Relaxed point defects in La4Ga2O9 (P21/c)

Each is one defect in a periodic cell, named by the atoms that it adds and removes. Nearby atoms may have rearranged, and its site needn't be the most stable one. Unless it was free, the lattice is the bulk crystal's, which may come from another functional.

Zr in place of one La atom (Ga16La31O72Zr, charge +1), loosely relaxed in r2SCAN:
120
Lattice="-4.1064 0 -10.9514 7.985 -11.2124 0.0027 -7.985 -11.2124 -0.0027" pbc="T T T"
O -8.798 -14.186 -10.696
O -0.795 -14.597 -10.525
O -5.301 -14.221 -10.489
O -5.387 -3.068 -10.533
La -3.114 -12.575 -10.091
La -3.067 -1.375 -10.136
La -7.133 -12.588 -10.005
La 0.845 -12.641 -10.015
O -5.077 -11.269 -9.84
O -1.123 -11.26 -9.818
O 2.884 -11.308 -9.841
O -9.121 -11.182 -9.783
Ga -3.218 -18.863 -9.658
Ga -3.375 -7.699 -9.659
O -5.008 -19.481 -9.645
O -5.166 -8.248 -9.631
Ga -6.959 -7.682 -9.53
Ga 1.191 -7.733 -9.533
O -2.837 -17.133 -9.051
O -6.983 -17.192 -9.035
O -3.179 -5.991 -8.997
O -7.322 -5.918 -9.04
La -1.059 -4.631 -8.845
Zr -1.043 -15.769 -8.646
La -5.079 -15.735 -8.637
La -5.137 -4.538 -8.628
O -2.906 -3.154 -8.405
O -2.656 -14.449 -8.309
O -2.816 -8.769 -8.254
O -2.768 -19.935 -8.215
O -7.328 -14.383 -8.209
O 0.432 -14.449 -8.102
O -7.319 -8.71 -8.023
O 0.731 -8.749 -8.041
La -5.062 -10.07 -7.82
La 2.948 -10.086 -7.825
La -9.102 -10.257 -7.566
La -1.114 -10.257 -7.602
O -3.145 -11.655 -7.488
O 0.967 -11.669 -7.485
O -6.98 -11.614 -7.429
O 4.812 -11.613 -7.403
Ga -3.246 -13.383 -6.888
Ga -3.369 -2.157 -6.904
O -1.064 -16.641 -6.758
O -5.008 -14.011 -6.849
O 2.859 -14.024 -6.842
Ga -6.768 -13.333 -6.792
Ga 1.12 -13.35 -6.753
O -5.059 -16.928 -6.625
O -5.129 -5.719 -6.605
O -1.04 -5.59 -6.632
La -3.018 -18.189 -6.411
La -3.037 -6.994 -6.409
La -7.108 -6.983 -6.269
La 0.898 -6.977 -6.279
O -4.821 -8.639 -5.901
O 3.206 -8.648 -5.884
O -1.339 -19.743 -5.72
O -1.369 -8.619 -5.737
O -2.76 -13.8 -5.187
O -2.835 -2.639 -5.224
O -7.22 -13.786 -5.076
O 0.737 -13.756 -5.013
La -4.997 -15.413 -4.686
La 2.972 -15.433 -4.639
La -1.069 -4.208 -4.564
La -1.077 -15.377 -4.512
O 0.93 -16.713 -4.401
O -3.065 -5.617 -4.356
O 0.999 -5.494 -4.389
O -3.037 -16.825 -4.341
Ga -5.277 -9.101 -4.189
Ga 2.715 -9.091 -4.174
O -7.028 -8.434 -4.208
O 0.961 -8.428 -4.219
Ga -0.797 -20.271 -4.056
Ga -0.791 -9.066 -4.062
O -8.957 -10.813 -3.567
O -5.104 -10.812 -3.528
O -0.937 -10.808 -3.506
O 2.876 -10.799 -3.488
La -2.991 -12.156 -3.337
La 4.975 -12.185 -3.341
La -7.056 -12.318 -3.135
La 0.952 -12.327 -3.065
O -4.816 -13.678 -2.921
O 3.216 -13.697 -2.785
O -4.729 -8.067 -2.761
O -1.274 -13.658 -2.686
O 3.24 -8.054 -2.729
O -1.29 -2.451 -2.748
O -1.234 -8.058 -2.562
O -1.236 -19.283 -2.545
La 1.001 -17.936 -2.35
La 1.002 -6.704 -2.353
La -3.046 -17.774 -2.106
O 2.869 -16.434 -2.066
La -3.06 -6.558 -2.121
O -0.946 -5.195 -1.968
O -0.935 -16.404 -1.912
O 2.899 -5.204 -1.923
Ga -5.261 -14.665 -1.411
Ga 2.742 -14.766 -1.317
Ga -0.733 -14.698 -1.252
Ga -0.776 -3.488 -1.299
O 0.972 -2.821 -1.253
O 1.024 -14.044 -1.187
O 4.997 -11.263 -1.108
O -2.985 -11.222 -1.128
O -7.044 -11.101 -1.098
O 0.946 -11.111 -1.042
La -4.977 -9.813 -0.937
La 3.013 -9.826 -0.91
La -1.05 -21.025 -0.782
La -1.059 -9.783 -0.785
O 1.269 -19.363 -0.421
O 1.196 -8.174 -0.414
O -3.312 -8.202 -0.259
O 4.729 -8.242 -0.238

Zr in place of one La atom (Ga16La31O72Zr, charge -1), loosely relaxed in r2SCAN:
120
Lattice="-4.1064 0 -10.9514 7.985 -11.2124 0.0027 -7.985 -11.2124 -0.0027" pbc="T T T"
O -8.855 -14.134 -10.704
O -0.749 -14.638 -10.55
O -5.322 -14.214 -10.481
O -5.372 -3.037 -10.548
La -3.066 -1.386 -10.144
La -7.148 -12.585 -10.002
La -3.116 -12.577 -10.005
La 0.868 -12.636 -9.984
O 2.907 -11.298 -9.863
O -5.085 -11.282 -9.831
O -1.109 -11.264 -9.816
O -9.128 -11.171 -9.789
O -5.007 -19.476 -9.656
Ga -3.22 -18.863 -9.667
Ga -3.382 -7.699 -9.654
O -5.153 -8.305 -9.626
Ga -6.936 -7.722 -9.533
Ga 1.202 -7.694 -9.523
O -2.829 -17.132 -9.087
O -6.982 -17.161 -9.009
O -7.294 -5.967 -9.043
O -3.201 -5.998 -8.976
La -1.092 -4.628 -8.877
Zr -1.028 -15.815 -8.697
La -5.019 -15.669 -8.584
La -5.206 -4.469 -8.58
O -2.961 -3.145 -8.402
O -2.545 -14.457 -8.292
O -2.794 -8.769 -8.26
O -2.745 -19.928 -8.23
O 0.503 -14.537 -8.189
O -7.475 -14.316 -8.24
O -7.32 -8.74 -8.025
O 0.749 -8.714 -8.028
La -5.01 -10.144 -7.788
La 2.935 -10.103 -7.819
O 1.048 -11.648 -7.574
La -9.103 -10.273 -7.567
La -1.079 -10.257 -7.599
O -3.098 -11.678 -7.538
O -6.977 -11.611 -7.432
O 4.797 -11.618 -7.413
O -5.109 -14.128 -6.881
Ga -3.51 -2.152 -6.908
O -1.049 -16.667 -6.768
O 2.725 -13.994 -6.838
Ga -6.784 -13.351 -6.814
Ga -2.156 -13.217 -6.821
Ga 0.58 -13.287 -6.726
O -5.029 -16.982 -6.634
O -5.146 -5.723 -6.589
O -1.048 -5.576 -6.645
La -2.998 -18.205 -6.415
La -3.048 -6.976 -6.424
La -7.119 -6.996 -6.293
La 0.906 -6.939 -6.289
O 3.248 -8.687 -5.861
O -4.819 -8.646 -5.904
O -1.336 -19.773 -5.719
O -1.392 -8.616 -5.724
O -2.859 -13.853 -5.159
O -2.902 -2.621 -5.231
O -7.298 -13.723 -5.083
O 0.828 -13.821 -4.909
La -4.932 -15.289 -4.837
La 2.901 -15.353 -4.713
La -1.097 -4.191 -4.592
La -1.084 -15.388 -4.492
O 0.901 -16.744 -4.406
O -3.055 -5.622 -4.365
O 0.989 -5.457 -4.397
O -3.025 -16.835 -4.334
Ga -5.276 -9.112 -4.196
Ga 2.71 -9.091 -4.161
O -7.028 -8.455 -4.202
O 0.961 -8.417 -4.236
Ga -0.8 -20.28 -4.051
Ga -0.789 -9.065 -4.062
O -8.969 -10.819 -3.56
O -5.101 -10.825 -3.544
O -0.93 -10.811 -3.502
O 2.86 -10.791 -3.453
La -2.996 -12.178 -3.355
La 4.953 -12.179 -3.341
La -7.067 -12.322 -3.143
La 0.954 -12.337 -3.025
O -4.818 -13.699 -2.919
O 3.208 -13.686 -2.761
O -4.725 -8.078 -2.77
O -1.321 -2.452 -2.755
O -1.278 -13.66 -2.665
O 3.231 -8.046 -2.721
O -1.227 -8.058 -2.561
O -1.247 -19.286 -2.549
La 1 -17.934 -2.36
La 1.008 -6.677 -2.365
La -3.061 -17.761 -2.096
O 2.85 -16.447 -2.067
La -3.064 -6.546 -2.146
O -0.96 -5.194 -1.969
O -0.936 -16.406 -1.9
O 2.891 -5.249 -1.743
Ga -5.282 -14.675 -1.415
Ga 2.735 -14.777 -1.316
Ga -0.794 -3.486 -1.309
O 0.952 -2.822 -1.29
Ga -0.734 -14.702 -1.231
O 1.021 -14.055 -1.146
O -2.988 -11.22 -1.142
O 4.997 -11.243 -1.111
O -7.043 -11.099 -1.11
O 0.946 -11.111 -1.006
La -4.974 -9.823 -0.944
La 2.999 -9.829 -0.887
La -1.052 -21.023 -0.776
La -1.051 -9.791 -0.78
O 1.266 -19.372 -0.433
O 1.187 -8.162 -0.42
O -3.3 -8.219 -0.271
O 4.718 -8.227 -0.219

Zr in place of one La atom (Ga16La31O72Zr, atomic moments summing to 0.5 μB), loosely relaxed in r2SCAN:
120
Lattice="-4.1064 0 -10.9514 7.985 -11.2124 0.0027 -7.985 -11.2124 -0.0027" pbc="T T T"
O -8.811 -14.188 -10.674
O -0.758 -14.62 -10.535
O -5.31 -14.215 -10.497
O -5.388 -3.059 -10.535
La -3.15 -12.551 -10.064
La -3.076 -1.377 -10.135
La -7.136 -12.585 -10.006
La 0.852 -12.639 -10.002
O 2.897 -11.304 -9.85
O -5.123 -11.247 -9.879
O -1.121 -11.273 -9.808
O -9.13 -11.185 -9.785
Ga -3.229 -18.872 -9.661
Ga -3.366 -7.692 -9.659
O -5.018 -19.487 -9.647
O -5.161 -8.233 -9.647
Ga -6.957 -7.682 -9.546
Ga 1.181 -7.732 -9.519
O -2.842 -17.146 -9.061
O -6.977 -17.193 -9.009
O -3.169 -5.983 -8.993
O -7.303 -5.924 -9.05
La -1.044 -4.627 -8.828
Zr -1.043 -15.781 -8.67
La -5.036 -15.694 -8.609
La -5.157 -4.525 -8.617
O -2.919 -3.149 -8.392
O -2.645 -14.476 -8.337
O -2.809 -8.764 -8.254
O -2.769 -19.944 -8.222
O -7.289 -14.38 -8.195
O 0.455 -14.483 -8.123
O 0.724 -8.758 -8.031
O -7.34 -8.709 -8.045
La -5.076 -10.057 -7.847
La 2.937 -10.086 -7.823
O -3.259 -11.628 -7.631
La -9.107 -10.262 -7.568
La -1.131 -10.317 -7.575
O 1.027 -11.666 -7.538
O -6.979 -11.61 -7.438
O 4.802 -11.614 -7.401
O -4.9 -13.954 -6.882
Ga -3.423 -2.155 -6.9
O -1.06 -16.643 -6.764
O 2.8 -14 -6.846
Ga -6.67 -13.318 -6.802
Ga -3.022 -13.324 -6.842
Ga 1.003 -13.336 -6.732
O -5.049 -16.918 -6.612
O -5.13 -5.716 -6.601
O -1.034 -5.589 -6.626
La -3.006 -18.19 -6.418
La -3.034 -6.999 -6.422
La -7.116 -6.987 -6.284
La 0.913 -6.978 -6.292
O -4.836 -8.626 -5.91
O 3.21 -8.641 -5.877
O -1.343 -19.757 -5.722
O -1.397 -8.645 -5.723
O -2.858 -2.635 -5.226
O -2.921 -13.933 -5.065
O -7.162 -13.787 -5.091
O 0.813 -13.81 -4.953
La -4.968 -15.37 -4.708
La 2.956 -15.415 -4.653
La -1.069 -4.206 -4.576
La -1.079 -15.382 -4.514
O 0.928 -16.735 -4.409
O -3.054 -5.618 -4.36
O 0.979 -5.5 -4.392
O -3.02 -16.865 -4.336
Ga -5.278 -9.102 -4.198
Ga 2.712 -9.09 -4.17
O -7.032 -8.442 -4.209
O 0.957 -8.432 -4.224
Ga -0.8 -20.278 -4.057
Ga -0.795 -9.068 -4.056
O -8.958 -10.822 -3.576
O -5.101 -10.812 -3.54
O 2.878 -10.798 -3.488
O -0.936 -10.788 -3.425
La -2.993 -12.167 -3.333
La 4.971 -12.182 -3.341
La -7.048 -12.324 -3.138
La 0.958 -12.322 -3.042
O -4.833 -13.658 -2.881
O 3.228 -13.694 -2.769
O -4.731 -8.065 -2.77
O -1.279 -2.45 -2.76
O -1.255 -13.649 -2.688
O 3.236 -8.054 -2.725
O -1.235 -8.035 -2.57
O -1.238 -19.293 -2.545
La 0.998 -17.936 -2.356
La 0.999 -6.699 -2.357
La -3.046 -17.772 -2.105
O 2.858 -16.432 -2.08
La -3.062 -6.545 -2.128
O -0.953 -5.189 -1.968
O -0.932 -16.4 -1.919
O 2.901 -5.207 -1.898
Ga -5.269 -14.669 -1.392
Ga 2.745 -14.767 -1.312
Ga -0.724 -14.696 -1.252
Ga -0.785 -3.484 -1.299
O 1.031 -14.044 -1.172
O 0.963 -2.826 -1.241
O 4.995 -11.256 -1.11
O -3.008 -11.225 -1.136
O -7.045 -11.106 -1.107
O 0.954 -11.103 -1.028
La -4.984 -9.819 -0.946
La 3.006 -9.822 -0.89
La -1.052 -21.027 -0.776
La -1.065 -9.786 -0.81
O 1.256 -19.373 -0.428
O 1.2 -8.163 -0.418
O -3.313 -8.209 -0.275
O 4.723 -8.237 -0.23

Zr in place of one La atom (Ga16La31O72Zr, charge +1), relaxed in HSE06:
120
Lattice="-4.1064 0 -10.9514 7.985 -11.2124 0.0027 -7.985 -11.2124 -0.0027" pbc="T T T"
O -8.786 -14.209 -10.701
O -0.795 -14.604 -10.53
O -5.305 -14.24 -10.489
O -5.397 -3.083 -10.538
La -3.116 -12.56 -10.098
La -3.068 -1.366 -10.14
La -7.13 -12.592 -10.007
La 0.846 -12.638 -10.013
O -5.08 -11.273 -9.845
O -1.122 -11.259 -9.824
O 2.887 -11.318 -9.841
O -9.12 -11.192 -9.788
Ga -3.228 -18.86 -9.66
Ga -3.38 -7.687 -9.658
O -5.014 -19.487 -9.649
O -5.163 -8.249 -9.637
Ga -6.95 -7.671 -9.533
Ga 1.192 -7.722 -9.537
O -6.981 -17.192 -9.017
O -2.863 -17.138 -9.035
O -3.183 -5.987 -8.985
O -7.302 -5.916 -9.022
La -1.056 -4.62 -8.824
Zr -1.041 -15.775 -8.647
La -5.083 -15.733 -8.617
La -5.132 -4.532 -8.614
O -2.909 -3.14 -8.398
O -2.645 -14.446 -8.293
O -2.825 -8.761 -8.255
O -2.773 -19.934 -8.223
O -7.324 -14.366 -8.201
O 0.421 -14.444 -8.09
O -7.316 -8.7 -8.031
O 0.733 -8.741 -8.048
La -5.067 -10.063 -7.833
La 2.949 -10.079 -7.832
La -9.102 -10.243 -7.587
La -1.113 -10.239 -7.624
O -3.144 -11.659 -7.51
O 0.961 -11.674 -7.488
O -6.972 -11.613 -7.433
O 4.81 -11.615 -7.412
Ga -3.246 -13.374 -6.884
Ga -3.378 -2.149 -6.899
O -1.064 -16.629 -6.763
O -5.001 -14.012 -6.835
O 2.852 -14.023 -6.833
Ga -6.758 -13.322 -6.788
Ga 1.117 -13.344 -6.746
O -5.059 -16.936 -6.611
O -5.127 -5.725 -6.596
O -1.041 -5.592 -6.62
La -3.013 -18.195 -6.418
La -3.037 -6.999 -6.405
La -7.113 -6.97 -6.273
La 0.901 -6.973 -6.281
O -4.813 -8.658 -5.897
O 3.224 -8.669 -5.876
O -1.339 -19.759 -5.72
O -1.368 -8.636 -5.737
O -2.744 -13.771 -5.19
O -2.836 -2.624 -5.226
O -7.226 -13.768 -5.083
O 0.726 -13.74 -5.013
La -5.001 -15.425 -4.686
La 2.976 -15.447 -4.635
La -1.075 -4.204 -4.563
La -1.075 -15.375 -4.505
O -3.033 -16.817 -4.354
O 0.93 -16.704 -4.407
O -3.063 -5.616 -4.359
O 0.994 -5.484 -4.393
Ga -5.282 -9.108 -4.191
Ga 2.712 -9.101 -4.176
O -7.026 -8.428 -4.218
O 0.964 -8.426 -4.228
Ga -0.79 -20.282 -4.062
Ga -0.781 -9.08 -4.069
O -8.952 -10.816 -3.564
O -5.106 -10.813 -3.529
O -0.94 -10.813 -3.503
O 2.874 -10.804 -3.489
La -2.994 -12.164 -3.313
La 4.976 -12.196 -3.325
La -7.052 -12.319 -3.126
La 0.953 -12.325 -3.053
O -4.821 -13.69 -2.918
O 3.214 -13.708 -2.774
O -4.734 -8.076 -2.766
O -1.273 -13.67 -2.682
O 3.239 -8.063 -2.738
O -1.281 -2.461 -2.744
O -1.231 -19.297 -2.553
O -1.232 -8.071 -2.575
La 0.998 -17.937 -2.362
La 1.001 -6.711 -2.36
La -3.047 -17.785 -2.127
O 2.866 -16.431 -2.081
La -3.059 -6.572 -2.135
O -0.942 -5.196 -1.969
O -0.933 -16.405 -1.916
O 2.895 -5.203 -1.944
Ga -5.264 -14.676 -1.409
Ga 2.733 -14.775 -1.312
Ga -0.77 -3.496 -1.296
Ga -0.732 -14.707 -1.248
O 1.02 -14.044 -1.18
O 0.974 -2.819 -1.243
O 4.996 -11.26 -1.103
O -2.988 -11.216 -1.122
O -7.044 -11.095 -1.095
O 0.945 -11.104 -1.042
La -4.979 -9.807 -0.936
La 3.008 -9.818 -0.915
La -1.052 -21.033 -0.778
La -1.059 -9.79 -0.787
O 1.274 -19.346 -0.418
O 1.2 -8.154 -0.406
O -3.316 -8.186 -0.256
O 4.723 -8.223 -0.238

Zr in place of one La atom (Ga16La31O72Zr, atomic moments summing to 0.5 μB), relaxed in HSE06:
120
Lattice="-4.1064 0 -10.9514 7.985 -11.2124 0.0027 -7.985 -11.2124 -0.0027" pbc="T T T"
O -8.755 -14.226 -10.702
O -5.206 -14.237 -10.492
O -5.387 -3.095 -10.521
O -1.007 -14.683 -10.387
La 0.824 -12.691 -10.087
La -3.081 -12.625 -10.138
La -3.082 -1.357 -10.126
La -7.11 -12.595 -10.013
O 2.862 -11.33 -9.856
O -5.063 -11.285 -9.848
O -1.114 -11.284 -9.835
O -9.105 -11.197 -9.788
O -5.02 -19.499 -9.659
Ga -3.236 -18.869 -9.65
Ga -3.382 -7.692 -9.662
O -5.164 -8.252 -9.641
Ga -6.954 -7.678 -9.53
Ga 1.191 -7.719 -9.542
O -6.97 -17.189 -9.02
O -2.896 -17.16 -8.988
O -3.178 -5.994 -8.995
O -7.315 -5.934 -9.002
La -1.056 -4.624 -8.826
Zr -1.068 -15.772 -8.642
La -5.061 -15.731 -8.603
La -5.15 -4.541 -8.606
O -2.913 -3.154 -8.402
O -2.821 -8.77 -8.267
O -2.778 -19.948 -8.222
O -2.678 -14.475 -8.214
O -7.319 -14.368 -8.208
O 0.449 -14.465 -8.111
O 0.727 -8.74 -8.059
O -7.319 -8.716 -8.035
La -5.053 -10.072 -7.841
La 2.927 -10.097 -7.845
La -9.105 -10.252 -7.589
La -1.109 -10.256 -7.639
O -3.135 -11.655 -7.471
O 0.959 -11.662 -7.474
O 4.795 -11.628 -7.453
O -6.969 -11.616 -7.437
Ga -3.378 -2.158 -6.902
O -5.016 -14.011 -6.818
O 2.849 -14.026 -6.819
Ga -3.264 -13.367 -6.847
Ga -6.767 -13.325 -6.786
Ga 1.105 -13.348 -6.77
O -1.076 -16.667 -6.705
O -5.062 -16.939 -6.601
O -5.138 -5.766 -6.622
O -1.034 -5.603 -6.634
La -3.016 -18.197 -6.409
La -3.037 -7.011 -6.408
La -7.145 -6.971 -6.28
La 0.899 -6.985 -6.28
O -4.783 -8.69 -5.886
O 3.206 -8.676 -5.882
O -1.34 -19.771 -5.713
O -1.351 -8.63 -5.747
O -2.772 -2.612 -5.251
O -7.224 -13.769 -5.079
O -2.788 -13.782 -5.149
O 0.612 -13.731 -5.07
La -5.004 -15.426 -4.67
La 2.958 -15.466 -4.643
La -1.07 -4.205 -4.574
La -1.083 -15.38 -4.51
O 0.918 -16.714 -4.411
O -3.047 -5.633 -4.373
O 0.993 -5.493 -4.396
O -3.049 -16.824 -4.336
Ga -5.276 -9.096 -4.177
Ga 2.718 -9.082 -4.168
O -7.022 -8.421 -4.21
O 0.96 -8.426 -4.217
Ga -0.795 -9.063 -4.065
Ga -0.786 -20.275 -4.047
O -8.957 -10.805 -3.534
O -5.097 -10.793 -3.49
O -0.976 -10.788 -3.494
O 2.892 -10.76 -3.441
La 4.944 -12.251 -3.277
La -2.988 -12.17 -3.294
O 3.039 -13.652 -3.116
La -7.062 -12.318 -3.111
La 0.961 -12.337 -3.099
O -4.839 -13.683 -2.904
O -4.734 -8.047 -2.759
O -1.232 -2.456 -2.765
O -1.258 -13.666 -2.664
O 3.24 -8.027 -2.74
O -1.234 -8.051 -2.57
O -1.228 -19.273 -2.549
La 1.027 -17.894 -2.352
La 0.998 -6.707 -2.359
La -3.04 -17.769 -2.115
O 2.887 -16.356 -2.132
La -3.064 -6.528 -2.127
O -0.93 -5.195 -1.966
O -0.897 -16.396 -1.904
O 2.89 -5.198 -1.941
Ga -5.276 -14.673 -1.398
Ga 2.963 -14.641 -1.366
Ga -0.627 -14.697 -1.259
Ga -0.794 -3.492 -1.293
O 1.123 -14.015 -1.249
O 0.965 -2.822 -1.208
O -2.982 -11.212 -1.106
O 4.999 -11.211 -1.108
O -7.042 -11.082 -1.082
O 0.947 -11.105 -1.053
La -4.974 -9.796 -0.934
La 3.002 -9.818 -0.928
La -1.061 -21.03 -0.792
La -1.039 -9.804 -0.797
O 1.29 -19.319 -0.409
O 1.197 -8.156 -0.411
O -3.327 -8.167 -0.256
O 4.709 -8.2 -0.241

Zr in place of one La atom (Ga16La31O72Zr, charge -1), relaxed in HSE06:
120
Lattice="-4.1064 0 -10.9514 7.985 -11.2124 0.0027 -7.985 -11.2124 -0.0027" pbc="T T T"
O -8.786 -14.17 -10.737
O -0.76 -14.622 -10.544
O -5.317 -14.241 -10.472
O -5.393 -3.056 -10.542
La -3.053 -1.361 -10.136
La -7.143 -12.595 -9.996
La -3.136 -12.554 -10.032
La 0.872 -12.637 -9.965
O 2.904 -11.311 -9.856
O -5.095 -11.273 -9.85
O -1.127 -11.256 -9.83
O -9.105 -11.169 -9.796
O -5.007 -19.505 -9.657
Ga -3.227 -18.875 -9.657
Ga -3.39 -7.674 -9.659
O -5.156 -8.286 -9.642
Ga -6.934 -7.694 -9.54
Ga 1.216 -7.695 -9.524
O -6.946 -17.167 -8.992
O -2.861 -17.149 -9.048
O -7.302 -5.952 -9.025
O -3.196 -5.99 -8.963
La -1.066 -4.613 -8.87
Zr -1.005 -15.796 -8.681
La -4.969 -15.698 -8.571
La -5.172 -4.453 -8.552
O -2.882 -3.124 -8.458
O -2.571 -14.46 -8.294
O -2.807 -8.75 -8.27
O -2.751 -19.938 -8.224
O -7.563 -14.232 -8.203
O 0.476 -14.496 -8.125
O -7.322 -8.714 -8.037
O 0.748 -8.716 -8.038
La -5.036 -10.115 -7.811
La 2.925 -10.135 -7.816
O -3.144 -11.661 -7.567
O 1 -11.662 -7.571
La -9.094 -10.267 -7.581
La -1.103 -10.222 -7.638
O 4.818 -11.636 -7.464
O -6.948 -11.585 -7.404
O -5.139 -14.164 -6.882
Ga -3.378 -2.175 -6.92
O -1.06 -16.668 -6.765
O 2.943 -14.155 -6.802
Ga -6.784 -13.33 -6.798
Ga -2.327 -13.209 -6.841
Ga 0.245 -13.182 -6.721
O -5.022 -17.012 -6.616
O -5.164 -5.786 -6.591
O -1.044 -5.583 -6.637
La -3.006 -18.232 -6.399
La -3.048 -6.979 -6.417
La -7.138 -6.974 -6.291
La 0.888 -6.941 -6.291
O 3.277 -8.752 -5.853
O -4.763 -8.707 -5.885
O -1.336 -19.804 -5.71
O -1.358 -8.615 -5.741
O -2.887 -13.826 -5.162
O -2.762 -2.541 -5.231
O -7.275 -13.704 -5.066
O 0.773 -13.757 -4.996
La -4.954 -15.306 -4.837
La 2.885 -15.338 -4.773
La -1.085 -4.179 -4.585
La -1.098 -15.389 -4.475
O 0.891 -16.706 -4.405
O -3.059 -5.593 -4.382
O 0.994 -5.457 -4.407
O -3.02 -16.829 -4.339
Ga -5.276 -9.12 -4.191
Ga 2.715 -9.114 -4.163
O -7.02 -8.443 -4.222
O 0.974 -8.429 -4.242
Ga -0.775 -9.083 -4.081
Ga -0.783 -20.288 -4.046
O -8.957 -10.813 -3.524
O -5.11 -10.821 -3.512
O -0.94 -10.824 -3.533
O 2.865 -10.803 -3.437
La -3.012 -12.183 -3.326
La 4.971 -12.2 -3.313
La -7.059 -12.329 -3.12
La 0.955 -12.342 -3.046
O -4.834 -13.712 -2.922
O 3.199 -13.715 -2.775
O -4.733 -8.08 -2.772
O -1.284 -13.664 -2.661
O 3.239 -8.065 -2.733
O -1.301 -2.46 -2.725
O -1.228 -8.077 -2.588
O -1.233 -19.293 -2.55
La 1.011 -17.934 -2.368
La 1.006 -6.688 -2.38
La -3.067 -6.547 -2.178
La -3.064 -17.783 -2.119
O 2.851 -16.473 -1.989
O -0.946 -5.199 -1.957
O -0.941 -16.395 -1.918
O 2.884 -5.256 -1.791
Ga -5.277 -14.693 -1.419
Ga 2.732 -14.785 -1.31
Ga -0.778 -3.499 -1.287
O 0.965 -2.825 -1.254
Ga -0.735 -14.703 -1.227
O 1.018 -14.049 -1.158
O -2.99 -11.21 -1.143
O 4.997 -11.239 -1.094
O -7.037 -11.085 -1.099
O 0.937 -11.101 -1.029
La -4.973 -9.808 -0.942
La 2.999 -9.824 -0.899
La -1.048 -21.04 -0.777
La -1.06 -9.789 -0.783
O 1.281 -19.348 -0.42
O 1.188 -8.142 -0.414
O -3.302 -8.189 -0.271
O 4.714 -8.205 -0.217

Ti in place of one La atom (Ga16La31O72Ti, charge +1), loosely relaxed in r2SCAN:
120
Lattice="-4.1064 0 -10.9514 7.985 -11.2124 0.0027 -7.985 -11.2124 -0.0027" pbc="T T T"
O -8.776 -14.119 -10.842
O -0.832 -14.23 -10.677
O -5.285 -3.075 -10.561
O -5.341 -14.28 -10.526
La -3.021 -1.422 -10.223
La -3.091 -12.577 -10.134
La -7.104 -12.59 -10.045
La 0.874 -12.625 -10.03
O -5.073 -11.289 -9.904
O 2.943 -11.353 -9.848
O -9.114 -11.186 -9.79
O -1.11 -11.204 -9.79
O -5.088 -19.66 -9.661
O -5.087 -8.34 -9.683
Ga -3.32 -7.72 -9.659
Ga -3.344 -18.977 -9.648
Ga 1.16 -7.792 -9.509
Ga -6.855 -7.748 -9.537
O -7.045 -6.003 -8.989
O -3.119 -6.012 -8.981
O -6.948 -17.26 -8.939
O -3.207 -17.275 -8.928
La -1.017 -4.649 -8.947
La -1.092 -15.85 -8.815
La -5.109 -15.684 -8.599
La -5.105 -4.53 -8.623
O -3.009 -14.383 -8.356
O -2.775 -3.137 -8.406
O -2.794 -19.988 -8.193
O -7.211 -14.409 -8.214
O 0.594 -14.378 -8.193
O -2.771 -8.771 -8.239
O -7.294 -8.749 -8.028
O 0.702 -8.749 -7.98
La 2.955 -10.161 -7.803
La -5.048 -10.085 -7.848
La -9.077 -10.288 -7.568
La -1.127 -10.294 -7.556
O -6.9 -11.662 -7.49
O -3.244 -11.648 -7.516
O 0.998 -11.636 -7.405
O 4.852 -11.613 -7.313
Ga -3.293 -2.176 -6.899
O 2.931 -14.013 -6.839
Ga -3.345 -13.358 -6.835
Ga 1.176 -13.354 -6.766
Ga -6.782 -13.352 -6.744
O -1.115 -16.795 -6.568
O -5.094 -5.716 -6.583
O -0.961 -5.575 -6.609
La -3.05 -18.222 -6.445
O -5.072 -16.758 -6.442
La -3.021 -6.993 -6.414
O -5.042 -14.076 -6.276
La -7.096 -6.985 -6.275
La 0.909 -6.987 -6.316
O -4.795 -8.655 -5.896
O 3.122 -8.574 -5.919
O -1.404 -19.789 -5.707
O -1.321 -8.573 -5.736
O -2.347 -13.542 -5.345
O -7.665 -13.558 -5.183
O -2.845 -2.694 -5.2
O 0.797 -13.833 -5.033
Ti -4.986 -15.639 -4.839
La 2.977 -15.422 -4.673
La -1.071 -15.36 -4.556
La -1.088 -4.161 -4.568
O 0.945 -16.72 -4.381
O -3.452 -16.534 -4.333
O -3.042 -5.631 -4.349
O 1.438 -5.197 -4.283
Ga -5.28 -9.133 -4.195
Ga 2.692 -9.039 -4.191
O -7.034 -8.457 -4.209
O 0.955 -8.303 -4.185
Ga -0.78 -9.032 -4.055
Ga -0.813 -20.269 -4.049
O -5.109 -10.871 -3.568
O 2.852 -10.762 -3.562
O -8.953 -10.802 -3.513
O -0.972 -10.788 -3.543
La -3.011 -12.242 -3.403
La 4.966 -12.158 -3.392
O -4.81 -14.18 -3.28
La -7.082 -12.351 -3.224
La 0.929 -12.305 -3.133
O 3.165 -13.647 -2.902
O -4.732 -8.089 -2.765
O 3.274 -8.023 -2.758
O -1.317 -13.667 -2.716
O -1.34 -2.44 -2.732
O -1.262 -19.256 -2.555
O -1.222 -8.046 -2.545
La 0.991 -17.927 -2.357
La 1.057 -6.673 -2.26
La -3.052 -6.567 -2.132
La -3.088 -17.759 -2.014
O -0.981 -16.414 -1.974
O 2.887 -16.411 -1.967
O -0.897 -5.191 -2.036
Ga -5.232 -14.782 -1.539
Ga 2.723 -14.667 -1.412
O 2.883 -5.391 -1.352
O 1.029 -2.84 -1.402
Ga -0.771 -14.714 -1.29
O 0.971 -14.04 -1.276
Ga -0.736 -3.491 -1.337
O -3.012 -11.253 -1.19
O 4.992 -11.242 -1.151
O -7.025 -11.135 -1.148
O 0.972 -11.107 -1.106
La -4.975 -9.83 -0.947
La 3.016 -9.834 -0.922
La -1.029 -21.079 -0.822
La -1.058 -9.829 -0.833
O 1.228 -19.382 -0.416
O 1.228 -8.175 -0.43
O -3.302 -8.22 -0.257
O 4.68 -8.202 -0.231
